Relaxed structures: Fm-3m Ir(110) on Fm-3m CoSi2(110)

6 cells of Ir(110) on 3 of CoSi2(110), with [1-11] along [1-1-2]; the film is strained by −2.1% and −2.1% in the plane and +1.6% along its normal. The learned potential PET-MAD placed the film on the substrate, for up to three pairs of terminations. DFT then relaxed up to 6 Å on each side of the interface, with the rest of the substrate held and the rest of the film rigid, and the same atoms of each slab alone.

The interface (Co21Ir54Si42), relaxed in r2SCAN+rVV10:
117
Lattice="3.7533 5.3079 0 -7.5065 5.3079 0 0 0 38.4" pbc="T T F"
Co -0.004 0.003 7.206
Co -3.758 5.311 7.206
Co -0.005 5.311 7.206
Si -5.633 4.032 7.27
Si -1.88 4.032 7.27
Si 1.873 4.032 7.27
Si -5.633 6.587 7.275
Si -1.879 6.587 7.275
Si 1.874 6.587 7.275
Si 0 1.322 9.049
Si -3.753 3.993 9.049
Si 0 3.993 9.049
Si -3.753 6.63 9.049
Si 0 6.63 9.049
Si -3.753 9.3 9.049
Co -1.877 2.657 9.075
Co 1.876 2.657 9.075
Co -1.877 7.964 9.075
Co -0.002 0.001 10.916
Si -1.877 1.327 10.949
Co -3.755 5.309 10.916
Co -0.002 5.309 10.916
Si -5.63 6.635 10.949
Si -1.877 6.635 10.949
Si -5.63 3.986 10.951
Si -1.877 3.987 10.951
Si 1.876 3.987 10.951
Si 0 1.327 12.8
Co -1.877 2.654 12.8
Co 1.877 2.654 12.8
Si -3.753 3.981 12.8
Si 0 3.981 12.8
Si -3.753 6.635 12.8
Si 0 6.635 12.8
Co -1.877 7.962 12.8
Si -3.753 9.289 12.8
Si -1.875 1.346 14.708
Si -1.866 3.968 14.698
Si 1.881 3.984 14.672
Co -7.506 5.307 14.69
Co -3.755 5.305 14.662
Co 0.003 5.31 14.662
Si -5.632 6.631 14.672
Si -1.886 6.646 14.697
Si -1.876 9.269 14.709
Si -3.744 3.997 16.52
Si 0.006 3.972 16.54
Si -3.756 6.641 16.54
Si -0.006 6.616 16.52
Co -5.628 7.96 16.526
Si 0.011 1.312 16.564
Co -1.904 2.672 16.642
Co -1.846 7.941 16.641
Si -3.761 9.301 16.564
Si 1.846 3.967 18.397
Si -5.604 4.125 18.354
Co -3.666 5.28 18.36
Co -0.084 5.331 18.36
Si 1.854 6.486 18.353
Si -5.595 6.644 18.396
Co -3.752 10.613 18.437
Si -1.462 3.566 18.72
Si -2.286 7.043 18.718
Ir -1.875 5.305 20.248
Ir -0.65 1.837 20.283
Ir -3.099 8.771 20.283
Ir -5.628 7.958 20.364
Ir -4.359 4.386 20.474
Ir 0.611 6.221 20.474
Ir 0.011 3.985 21.739
Ir 2.503 4.868 21.727
Ir -6.251 5.74 21.727
Ir -3.759 6.622 21.739
Ir -2.494 3.093 21.78
Ir -1.255 7.515 21.78
Ir -0.613 1.768 23.085
Ir -4.378 4.419 23.135
Ir -1.874 5.304 23.116
Ir 0.629 6.189 23.135
Ir -5.628 7.958 23.095
Ir -3.136 8.839 23.085
Ir -2.499 3.092 24.504
Ir 0.006 3.976 24.488
Ir 2.507 4.854 24.487
Ir -6.256 5.753 24.487
Ir -3.755 6.631 24.488
Ir -1.249 7.516 24.504
Ir -0.623 1.765 25.873
Ir -4.377 4.419 25.873
Ir -1.874 5.304 25.873
Ir 0.628 6.189 25.873
Ir -5.628 7.958 25.873
Ir -3.126 8.843 25.873
Ir -2.499 3.092 27.206
Ir 0.003 3.977 27.206
Ir 2.505 4.861 27.206
Ir -6.252 5.746 27.206
Ir -3.75 6.63 27.206
Ir -1.248 7.515 27.206
Ir -0.621 1.764 28.6
Ir -4.375 4.418 28.6
Ir -1.873 5.302 28.6
Ir 0.63 6.187 28.6
Ir -5.626 7.956 28.6
Ir -3.124 8.841 28.6
Ir -2.495 3.091 30.009
Ir 0.008 3.975 30.009
Ir 2.51 4.86 30.009
Ir -6.248 5.745 30.009
Ir -3.746 6.629 30.009
Ir -1.243 7.514 30.009
Ir -0.617 1.763 31.247
Ir -4.371 4.417 31.247
Ir -1.868 5.301 31.247
Ir 0.634 6.186 31.247
Ir -5.622 7.955 31.247
Ir -3.12 8.84 31.247

The strained slab of Fm-3m Ir(110) alone (Ir54), relaxed in r2SCAN+rVV10:
54
Lattice="3.7533 5.3079 0 -7.5065 5.3079 0 0 0 24" pbc="T T F"
Ir -0.623 1.763 6.621
Ir -4.376 4.417 6.621
Ir -1.874 5.302 6.621
Ir 0.628 6.186 6.621
Ir -5.627 7.956 6.621
Ir -3.125 8.84 6.621
Ir -2.5 3.09 7.86
Ir 0.002 3.975 7.86
Ir 2.504 4.859 7.861
Ir -6.253 5.744 7.86
Ir -3.751 6.629 7.86
Ir -1.249 7.513 7.861
Ir -0.624 1.763 9.274
Ir -4.377 4.417 9.274
Ir -1.875 5.302 9.274
Ir 0.628 6.187 9.274
Ir -5.628 7.956 9.274
Ir -3.126 8.841 9.274
Ir -2.501 3.09 10.655
Ir 0.001 3.975 10.655
Ir 2.503 4.859 10.655
Ir -6.254 5.744 10.655
Ir -3.752 6.629 10.655
Ir -1.25 7.513 10.655
Ir -0.625 1.763 12.009
Ir -4.378 4.417 12.009
Ir -1.876 5.302 12.009
Ir 0.626 6.186 12.009
Ir -5.63 7.956 12.009
Ir -3.127 8.841 12.009
Ir -2.501 3.09 13.342
Ir 0.001 3.974 13.342
Ir 2.503 4.859 13.342
Ir -6.254 5.744 13.342
Ir -3.752 6.628 13.342
Ir -1.25 7.513 13.342
Ir -0.623 1.762 14.736
Ir -4.377 4.415 14.736
Ir -1.874 5.3 14.736
Ir 0.628 6.185 14.736
Ir -5.628 7.954 14.736
Ir -3.126 8.839 14.736
Ir -2.496 3.088 16.145
Ir 0.006 3.973 16.145
Ir 2.508 4.858 16.145
Ir -6.25 5.743 16.145
Ir -3.748 6.627 16.145
Ir -1.245 7.512 16.145
Ir -0.619 1.761 17.383
Ir -4.373 4.415 17.383
Ir -1.87 5.299 17.383
Ir 0.632 6.184 17.383
Ir -5.624 7.953 17.383
Ir -3.121 8.838 17.383
